Relaxed structures: CsSrCl3

In CsSrCl3, every Sr atom was replaced by Ca or Ba. Each began in the structure of CsSrCl3, and the atoms and the lattice relaxed within its symmetry.

CsSrCl3 (P4/mbm), relaxed in PBEsol (our DFT code):
{"group": "P4/mbm", "cell": {"a": 7.757, "c": 5.696}, "sites": [["Cl", "2b", 0, 0, 0.5], ["Cl", "4g", 0.1853, 0.6853, 0], ["Cs", "2c", 0, 0.5, 0.5], ["Sr", "2a", 0, 0, 0]]}

CsSrCl3 (P4/mbm), relaxed in LDA (VASP):
{"group": "P4/mbm", "cell": {"a": 7.579, "c": 5.635}, "sites": [["Cl", "2b", 0, 0, 0.5], ["Cl", "4g", 0.178, 0.678, 0], ["Cs", "2c", 0, 0.5, 0.5], ["Sr", "2a", 0, 0, 0]]}

CsCaCl3 (P4/mbm), relaxed in PBEsol (our DFT code):
{"group": "P4/mbm", "cell": {"a": 7.556, "c": 5.36}, "sites": [["Ca", "2a", 0, 0, 0], ["Cl", "2b", 0, 0, 0.5], ["Cl", "4g", 0.2319, 0.7319, 0], ["Cs", "2c", 0, 0.5, 0.5]]}

CsCaCl3 (P4/mbm), relaxed in LDA (VASP):
{"group": "P4/mbm", "cell": {"a": 7.391, "c": 5.277}, "sites": [["Ca", "2a", 0, 0, 0], ["Cl", "2b", 0, 0, 0.5], ["Cl", "4g", 0.2218, 0.7218, 0], ["Cs", "2c", 0, 0.5, 0.5]]}

CsCaCl3 (P4/mbm), relaxed in MS1 (VASP):
{"group": "P4/mbm", "cell": {"a": 7.732, "c": 5.474}, "sites": [["Ca", "2a", 0, 0, 0], ["Cl", "2b", 0, 0, 0.5], ["Cl", "4g", 0.237, 0.737, 0], ["Cs", "2c", 0, 0.5, 0.5]]}

CsBaCl3 (P4/mbm), unstable to distortion according to a learned potential, relaxed in PBEsol (our DFT code):
{"group": "P4/mbm", "cell": {"a": 8.032, "c": 5.98}, "sites": [["Ba", "2a", 0, 0, 0], ["Cl", "2b", 0, 0, 0.5], ["Cl", "4g", 0.1659, 0.6659, 0], ["Cs", "2c", 0, 0.5, 0.5]]}

CsBaCl3 (P4/mbm), unstable to distortion according to a learned potential, relaxed in LDA (VASP):
{"group": "P4/mbm", "cell": {"a": 7.84, "c": 5.91}, "sites": [["Ba", "2a", 0, 0, 0], ["Cl", "2b", 0, 0, 0.5], ["Cl", "4g", 0.1597, 0.6597, 0], ["Cs", "2c", 0, 0.5, 0.5]]}

CsBaCl3 (P4/mbm), unstable to distortion according to a learned potential, relaxed in MS1 (VASP):
{"group": "P4/mbm", "cell": {"a": 8.222, "c": 6.091}, "sites": [["Ba", "2a", 0, 0, 0], ["Cl", "2b", 0, 0, 0.5], ["Cl", "4g", 0.1707, 0.6707, 0], ["Cs", "2c", 0, 0.5, 0.5]]}

CsBaCl3 (P4/mbm), held on the lattice of CsSrCl3, relaxed in PBEsol (our DFT code):
{"group": "P4/mbm", "cell": {"a": 7.757, "c": 5.696}, "sites": [["Ba", "2a", 0, 0, 0], ["Cl", "2b", 0, 0, 0.5], ["Cl", "4g", 0.1603, 0.6603, 0], ["Cs", "2c", 0, 0.5, 0.5]]}

CsBaCl3 (P4/mbm), held on the lattice of CsSrCl3, relaxed in LDA (VASP):
{"group": "P4/mbm", "cell": {"a": 7.579, "c": 5.635}, "sites": [["Ba", "2a", 0, 0, 0], ["Cl", "2b", 0, 0, 0.5], ["Cl", "4g", 0.1558, 0.6558, 0], ["Cs", "2c", 0, 0.5, 0.5]]}

CsBaCl3 (P4/mbm), held on the lattice of CsSrCl3, relaxed in r2SCAN (our DFT code):
{"group": "P4/mbm", "cell": {"a": 7.862, "c": 5.754}, "sites": [["Ba", "2a", 0, 0, 0], ["Cl", "2b", 0, 0, 0.5], ["Cl", "4g", 0.1624, 0.6624, 0], ["Cs", "2c", 0, 0.5, 0.5]]}

CsBaCl3 (P4/mbm), held on the lattice of CsSrCl3, relaxed in MS1 (VASP):
{"group": "P4/mbm", "cell": {"a": 7.954, "c": 5.8}, "sites": [["Ba", "2a", 0, 0, 0], ["Cl", "2b", 0, 0, 0.5], ["Cl", "4g", 0.1652, 0.6652, 0], ["Cs", "2c", 0, 0.5, 0.5]]}
